Relaxed surfaces of Si3Ru8Ge4Al3 (R-3m)

Miller indices refer to the conventional cell with roughly a = 4.2 Å, c = 50.0 Å. A slab's termination, or an adsorbate's site, needn't be the most stable one. Unless it was free, the lattice is the bulk crystal's, which may come from another functional.

A (0001) slab (3 Al, 4 Ge, 8 Ru and 3 Si atoms), relaxed in r2SCAN with the first 8 atoms held:
18
Lattice="4.148 0 0 -2.074 3.5923 0 0 0 29.8632" pbc="T T F"
Ru 0 2.395 11.582
Si 0 0 12.333
Ru 2.074 1.197 13.214
Ge 0 2.395 14.181
Ge 2.074 1.197 15.809
Ru 0 2.395 16.695
Al 0 0 17.49
Ru 2.074 1.197 18.395
Ge 0 0 7.212
Ru 2.074 1.197 8.155
Si 0 2.395 9.052
Ru 0 0 9.824
Al 2.074 1.197 10.654
Si 0 2.395 19.295
Ru 0 0 20.048
Al 2.074 1.197 20.987
Ru 0 2.395 21.765
Ge 0 0 22.629

A (0001) slab (3 Al, 4 Ge, 8 Ru and 3 Si atoms), relaxed in r2SCAN with the first 9 atoms held:
18
Lattice="4.148 0 0 -2.074 3.5923 0 0 0 29.8632" pbc="T T F"
Ge 0 0 5.978
Ru 2.074 1.197 6.926
Si 0 2.395 7.815
Ru 0 0 8.586
Al 2.074 1.197 9.445
Ru 0 2.395 10.332
Si 0 0 11.083
Ru 2.074 1.197 11.964
Ge 0 2.395 12.931
Ge 2.074 1.197 14.562
Ru 0 2.395 15.436
Al 0 0 16.239
Ru 2.074 1.197 17.132
Si 0 2.395 18.039
Ru 0 0 18.79
Al 2.074 1.197 19.73
Ru 0 2.395 20.508
Ge 0 0 21.373

A (0001) slab with CO added as an adsorbate (9 Al, 1 C, 12 Ge, 1 O, 24 Ru and 9 Si atoms), relaxed in r2SCAN with the first 27 atoms held:
56
Lattice="0 7.1846 0 -6.222 3.5923 0 0 0 29.8632" pbc="T T F"
Ge 0 0 5.978
Ge -2.074 3.592 5.978
Ge -4.148 7.185 5.978
Ru -2.074 1.197 6.926
Ru -4.148 4.79 6.926
Ru 0 4.79 6.926
Si -4.148 2.395 7.815
Si 0 2.395 7.815
Si -2.074 5.987 7.815
Ru 0 0 8.586
Ru -2.074 3.592 8.586
Ru -4.148 7.185 8.586
Al -2.074 1.197 9.445
Al -4.148 4.79 9.445
Al 0 4.79 9.445
Ru -4.148 2.395 10.332
Ru 0 2.395 10.332
Ru -2.074 5.987 10.332
Si 0 0 11.083
Si -2.074 3.592 11.083
Si -4.148 7.185 11.083
Ru -2.074 1.197 11.964
Ru -4.148 4.79 11.964
Ru 0 4.79 11.964
Ge -4.148 2.395 12.931
Ge 0 2.395 12.931
Ge -2.074 5.987 12.931
Ge -2.073 1.198 14.554
Ge -4.149 4.79 14.554
Ge 0 4.789 14.554
Ru -4.148 2.395 15.438
Ru 0 2.395 15.447
Ru -2.074 5.987 15.438
Al 0 0.003 16.239
Al -2.071 3.591 16.239
Al -4.151 7.183 16.239
Ru -4.132 4.781 17.148
Ru 0 4.808 17.148
Ru -2.09 8.373 17.148
Si -4.148 2.395 18.028
Si 0 2.395 17.972
Si -2.074 5.987 18.028
Ru 0 0.04 18.814
Ru -2.04 3.572 18.814
Ru -4.183 7.165 18.814
Al -2.052 1.21 19.737
Al -4.17 4.802 19.737
Al 0 4.764 19.737
Ru -4.148 2.395 20.506
Ru -2.074 5.987 20.506
Ru 0 2.395 20.766
Ge -2.192 3.66 21.352
Ge 0 7.048 21.352
Ge -4.03 7.253 21.352
C 0 2.395 22.653
O 0 2.395 23.804

A (0001) slab with CO added as an adsorbate (9 Al, 1 C, 12 Ge, 1 O, 24 Ru and 9 Si atoms), relaxed in r2SCAN with the first 27 atoms held:
56
Lattice="0 7.1846 0 -6.222 3.5923 0 0 0 29.8632" pbc="T T F"
Ge 0 0 5.984
Ge -2.074 3.592 5.984
Ge -4.148 7.185 5.984
Ru -4.148 2.395 6.848
Ru 0 2.395 6.848
Ru -2.074 5.987 6.848
Al -2.074 1.197 7.627
Al -4.148 4.79 7.627
Al 0 4.79 7.627
Ru 0 0 8.565
Ru -2.074 3.592 8.565
Ru -4.148 7.185 8.565
Si -4.148 2.395 9.318
Si 0 2.395 9.318
Si -2.074 5.987 9.318
Ru -2.074 1.197 10.218
Ru -4.148 4.79 10.218
Ru 0 4.79 10.218
Al 0 0 11.123
Al -2.074 3.592 11.123
Al -4.148 7.185 11.123
Ru -4.148 2.395 11.918
Ru 0 2.395 11.918
Ru -2.074 5.987 11.918
Ge -2.074 1.197 12.805
Ge -4.148 4.79 12.805
Ge 0 4.79 12.805
Ge -0.003 2.396 14.419
Ge -2.071 5.989 14.419
Ge -4.148 9.576 14.419
Ru -2.074 1.197 15.393
Ru -4.148 4.79 15.382
Ru 0 4.79 15.393
Si 0 0 16.248
Si -2.074 3.592 16.248
Si -4.148 7.184 16.248
Ru -0.005 2.398 17.021
Ru -2.069 5.99 17.021
Ru -4.148 9.574 17.021
Al -2.074 1.197 17.942
Al -4.148 4.79 17.902
Al 0 4.79 17.942
Ru -6.191 3.61 18.797
Ru -2.105 3.61 18.797
Ru -4.148 7.149 18.797
Si -4.148 2.402 19.526
Si -6.216 5.984 19.526
Si -2.08 5.984 19.526
Ru -2.074 1.197 20.458
Ru 0 4.79 20.458
Ru -4.148 4.79 20.645
Ge -1.941 3.515 21.346
Ge -0.133 7.108 21.346
Ge -4.148 7.339 21.346
C -4.148 4.79 22.527
O -4.148 4.79 23.682
